Relaxed surfaces of Ta2SmTbNd4N8 (C2/m)

Miller indices refer to the conventional cell with roughly a = 11.8 Å, b = 13.8 Å, c = 6.0 Å, beta = 109.0°. A slab's termination, or an adsorbate's site, needn't be the most stable one. Unless it was free, the lattice is the bulk crystal's, which may come from another functional.

A (241) slab (48 N, 24 Nd, 6 Sm, 12 Ta and 6 Tb atoms), relaxed in RPBE:
96
Lattice="9.8908 0 0 0.3213 19.6478 0 0 0 21.0857" pbc="T T F"
N 3.625 2.24 7.854
N 1.139 4.729 7.909
Nd 3.687 4.735 7.942
Nd 6.093 2.123 7.977
Sm 8.556 4.803 7.997
N 6.085 5.19 8.046
N 8.224 7.261 8.028
N 6.39 18.987 8.016
Sm 3.947 19.313 7.987
Tb 1.159 2.224 8.073
Nd 1.306 7.248 8.072
N 3.865 7.479 8.142
Nd 8.553 9.652 8.115
N 3.742 11.758 8.13
N 0.849 14.439 8.064
Nd 3.92 14.521 8.118
N 8.495 16.599 8.054
Nd 1.242 16.852 8.115
N 4.254 16.884 8.089
Nd 8.832 19.321 8.137
N 6.015 9.469 8.158
N 1.634 9.679 8.153
Tb 1.264 12.09 8.193
Nd 6.223 12.097 8.184
N 8.622 2.229 8.309
N 1.444 19.438 8.328
Ta 6.153 7.268 8.391
Ta 3.701 9.679 8.441
N 8.698 12.312 8.426
Ta 6.358 16.914 8.438
Ta 8.729 14.472 8.536
N 6.447 14.609 8.451
N 1.081 2.022 10.416
Nd 3.695 2.231 10.425
Ta 8.474 2.318 10.408
Nd 1.185 4.634 10.419
N 6.123 7.215 10.414
N 3.672 19.408 10.442
Ta 1.623 19.548 10.412
N 6.382 2.283 10.481
N 8.603 4.448 10.466
Sm 6.188 4.719 10.474
Tb 3.713 7.188 10.543
Nd 8.658 7.188 10.543
N 3.715 9.617 10.456
N 8.698 14.408 10.539
N 6.296 16.822 10.465
Tb 3.874 17.012 10.543
Nd 8.819 17.012 10.543
Nd 6.322 19.441 10.515
N 8.94 19.615 10.547
N 3.711 4.758 10.63
Sm 1.238 9.657 10.612
N 8.714 9.928 10.62
N 1.044 12.092 10.605
Nd 1.425 14.583 10.571
N 4.075 14.615 10.644
N 1.451 17.201 10.621
N 1.303 7.161 10.672
Nd 6.24 9.742 10.666
Nd 3.731 12.144 10.66
Ta 8.843 12.058 10.678
N 6.345 12.354 10.67
Ta 6.124 14.475 10.674
Ta 8.909 19.552 12.549
Ta 3.725 4.696 12.644
Ta 1.389 17.109 12.647
N 1.3 19.415 12.634
N 8.619 2.064 12.66
Ta 1.273 7.108 12.695
N 8.695 12.147 12.777
N 6.304 14.586 12.758
Nd 1.203 2.279 12.901
Tb 6.162 2.286 12.892
N 5.792 4.697 12.932
N 1.41 4.907 12.928
N 3.561 6.897 12.943
Nd 8.806 14.702 12.948
N 3.684 2.618 12.955
Nd 8.763 4.724 12.97
Nd 6.12 7.128 13.014
N 1.341 9.186 13.04
Tb 6.267 12.152 13.013
N 3.493 17.14 12.996
Nd 6.505 17.171 12.971
N 9.143 17.425 13.032
Nd 3.827 19.503 12.968
N 6.898 19.585 13.022
N 9.093 7.115 13.057
Nd 3.739 9.641 13.144
Sm 8.761 9.573 13.089
Nd 1.333 12.253 13.108
Sm 3.8 14.71 13.098
N 1.358 15.037 13.069
N 6.287 9.647 13.177
N 3.801 12.136 13.232

A (241) slab with N added as an adsorbate (49 N, 24 Nd, 6 Sm, 12 Ta and 6 Tb atoms), relaxed in RPBE with the first 62 atoms held:
97
Lattice="9.8908 0 0 0.3213 19.6478 0 0 0 21.0857" pbc="T T F"
N 3.625 2.24 6.604
Nd 6.093 2.123 6.727
N 1.139 4.729 6.659
Nd 3.687 4.735 6.692
Sm 8.556 4.803 6.747
Sm 3.947 19.313 6.737
Tb 1.159 2.224 6.823
N 6.085 5.19 6.796
Nd 1.306 7.248 6.822
N 8.224 7.261 6.778
N 0.849 14.439 6.814
N 8.495 16.599 6.804
N 4.254 16.884 6.839
N 6.39 18.987 6.766
N 3.865 7.479 6.892
N 6.015 9.469 6.908
N 1.634 9.679 6.903
Nd 8.553 9.652 6.865
N 3.742 11.758 6.88
Tb 1.264 12.09 6.943
Nd 6.223 12.097 6.934
Nd 3.92 14.521 6.868
Nd 1.242 16.852 6.865
Nd 8.832 19.321 6.887
N 8.622 2.229 7.059
Ta 6.153 7.268 7.141
N 1.444 19.438 7.078
Ta 3.701 9.679 7.191
N 8.698 12.312 7.176
N 6.447 14.609 7.201
Ta 6.358 16.914 7.188
Ta 8.729 14.472 7.286
N 1.081 2.022 9.166
Nd 3.695 2.231 9.175
N 6.382 2.283 9.231
Ta 8.474 2.318 9.158
N 8.603 4.448 9.216
Nd 1.185 4.634 9.169
Sm 6.188 4.719 9.224
N 6.123 7.215 9.164
N 3.715 9.617 9.206
N 6.296 16.822 9.215
N 3.672 19.408 9.192
Ta 1.623 19.548 9.162
Tb 3.713 7.188 9.293
Nd 8.658 7.188 9.293
N 8.698 14.408 9.289
Nd 1.425 14.583 9.321
Tb 3.874 17.012 9.293
Nd 8.819 17.012 9.293
Nd 6.322 19.441 9.265
N 8.94 19.615 9.297
Sm 1.238 9.657 9.362
Nd 6.24 9.742 9.416
N 8.714 9.928 9.37
N 1.044 12.092 9.355
Nd 3.731 12.144 9.41
Ta 8.843 12.058 9.428
N 6.345 12.354 9.42
Ta 6.124 14.475 9.424
N 4.075 14.615 9.394
N 1.451 17.201 9.371
N 3.712 4.765 9.363
N 1.296 7.162 9.422
N 1.273 19.463 11.341
Ta 9.085 19.542 11.291
N 8.678 2.118 11.367
Ta 3.745 4.725 11.385
Ta 1.257 7.105 11.446
Ta 1.381 16.996 11.402
N 8.692 12.153 11.528
N 6.309 14.624 11.532
Tb 6.08 2.282 11.662
Nd 1.212 2.376 11.662
N 3.653 2.684 11.682
N 5.802 4.679 11.693
Nd 8.702 4.724 11.715
N 1.372 4.922 11.674
N 3.552 6.889 11.698
Nd 6.136 7.148 11.746
Nd 8.784 14.677 11.701
Nd 6.398 17.167 11.709
N 9.073 7.118 11.798
N 1.331 9.193 11.796
Sm 8.761 9.575 11.843
Tb 6.261 12.134 11.764
Sm 3.816 14.663 11.846
N 1.357 14.987 11.818
N 3.492 17.109 11.755
N 9.24 17.388 11.78
Nd 3.736 9.63 11.886
N 6.291 9.653 11.94
Nd 1.34 12.222 11.85
Nd 3.682 19.465 11.854
N 7.214 19.572 11.876
N 3.813 12.129 11.992
N 5.928 19.592 12.214
